Relaxed crystal structures

La24ScIn7O48 (Cm), relaxed in r2SCANh:
{"group": "Cm", "cell": {"a": 11.663, "b": 18.896, "c": 11.88, "beta": 90.02}, "sites": [["La", "2a", 0, 0, 0], ["La", "2a", 0.2488, 0, 0.7913], ["La", "2a", 0.4986, 0, 0.9985], ["La", "2a", 0.7492, 0, 0.792], ["La", "4b", 0.0192, 0.4025, 0.2885], ["La", "4b", 0.0204, 0.0974, 0.2875], ["La", "4b", 0.02, 0.152, 0.7884], ["La", "4b", 0.0203, 0.3478, 0.7884], ["La", "4b", 0.2482, 0.2503, 0.2915], ["La", "4b", 0.2698, 0.0981, 0.5011], ["La", "4b", 0.2698, 0.152, 0.0015], ["La", "4b", 0.2702, 0.3479, 0.0015], ["La", "4b", 0.2702, 0.4022, 0.5013], ["La", "4b", 0.4984, 0.2501, 0.4981], ["Sc", "2a", 0.2849, 0, 0.2054], ["In", "2a", 0.0327, 0, 0.5814], ["In", "2a", 0.5328, 0, 0.5817], ["In", "2a", 0.7823, 0, 0.2085], ["In", "4b", 0.0324, 0.2501, 0.0811], ["In", "4b", 0.2825, 0.2499, 0.7084], ["O", "2a", 0.1142, 0, 0.1784], ["O", "2a", 0.1156, 0, 0.4276], ["O", "2a", 0.3614, 0, 0.6106], ["O", "2a", 0.3637, 0, 0.3537], ["O", "2a", 0.6115, 0, 0.1774], ["O", "2a", 0.614, 0, 0.427], ["O", "2a", 0.8618, 0, 0.6126], ["O", "2a", 0.8646, 0, 0.3628], ["O", "4b", 0.1115, 0.2499, 0.6774], ["O", "4b", 0.1149, 0.2497, 0.927], ["O", "4b", 0.1262, 0.33, 0.158], ["O", "4b", 0.1271, 0.0797, 0.6584], ["O", "4b", 0.1266, 0.1706, 0.1581], ["O", "4b", 0.127, 0.4204, 0.6586], ["O", "4b", 0.1352, 0.1703, 0.4081], ["O", "4b", 0.1349, 0.3299, 0.4084], ["O", "4b", 0.1353, 0.4202, 0.9085], ["O", "4b", 0.1356, 0.0796, 0.9082], ["O", "4b", 0.3614, 0.2493, 0.1124], ["O", "4b", 0.3649, 0.25, 0.8626], ["O", "4b", 0.3725, 0.0765, 0.1326], ["O", "4b", 0.3768, 0.1703, 0.6314], ["O", "4b", 0.3768, 0.3296, 0.6314], ["O", "4b", 0.3765, 0.4202, 0.1318], ["O", "4b", 0.3854, 0.0798, 0.8816], ["O", "4b", 0.3849, 0.1705, 0.3813], ["O", "4b", 0.385, 0.3299, 0.3813], ["O", "4b", 0.3855, 0.4202, 0.8821]]}

La24LuIn7O48 (Cm), relaxed in r2SCANh:
{"group": "Cm", "cell": {"a": 11.685, "b": 18.906, "c": 11.878, "beta": 90.08}, "sites": [["La", "2a", 0, 0, 0], ["La", "2a", 0.2491, 0, 0.7922], ["La", "2a", 0.4994, 0, 0.9994], ["La", "2a", 0.7495, 0, 0.7927], ["La", "4b", 0.2275, 0.3474, 0.0013], ["La", "4b", 0.2268, 0.4018, 0.5032], ["La", "4b", 0.2276, 0.0979, 0.5028], ["La", "4b", 0.2285, 0.1522, 0.002], ["La", "4b", 0.2494, 0.2504, 0.2924], ["La", "4b", 0.4764, 0.098, 0.29], ["La", "4b", 0.4777, 0.152, 0.7888], ["La", "4b", 0.4778, 0.3481, 0.7891], ["La", "4b", 0.4801, 0.4019, 0.2877], ["La", "4b", 0.499, 0.2504, 0.499], ["Lu", "2a", 0.7177, 0, 0.2118], ["In", "2a", 0.216, 0, 0.2097], ["In", "2a", 0.4654, 0, 0.581], ["In", "2a", 0.9639, 0, 0.5797], ["In", "4b", 0.2153, 0.2499, 0.7095], ["In", "4b", 0.4654, 0.2503, 0.082], ["O", "2a", 0.1318, 0, 0.3631], ["O", "2a", 0.1345, 0, 0.6124], ["O", "2a", 0.3793, 0, 0.4286], ["O", "2a", 0.3866, 0, 0.1786], ["O", "2a", 0.6274, 0, 0.3636], ["O", "2a", 0.6358, 0, 0.6143], ["O", "2a", 0.8786, 0, 0.4256], ["O", "2a", 0.8958, 0, 0.178], ["O", "4b", 0.1123, 0.3297, 0.3823], ["O", "4b", 0.1132, 0.08, 0.8819], ["O", "4b", 0.1134, 0.1707, 0.3827], ["O", "4b", 0.1127, 0.4202, 0.8825], ["O", "4b", 0.1208, 0.1703, 0.6326], ["O", "4b", 0.1206, 0.3293, 0.6325], ["O", "4b", 0.1241, 0.0803, 0.1321], ["O", "4b", 0.1238, 0.4217, 0.1335], ["O", "4b", 0.1331, 0.2503, 0.8635], ["O", "4b", 0.1361, 0.2501, 0.1132], ["O", "4b", 0.3625, 0.1705, 0.4097], ["O", "4b", 0.363, 0.0796, 0.909], ["O", "4b", 0.3625, 0.3303, 0.4088], ["O", "4b", 0.3626, 0.4202, 0.9093], ["O", "4b", 0.3711, 0.0794, 0.6589], ["O", "4b", 0.3713, 0.1709, 0.1593], ["O", "4b", 0.3708, 0.33, 0.1586], ["O", "4b", 0.3709, 0.4205, 0.6585], ["O", "4b", 0.3832, 0.2501, 0.9277], ["O", "4b", 0.3859, 0.2501, 0.6782]]}
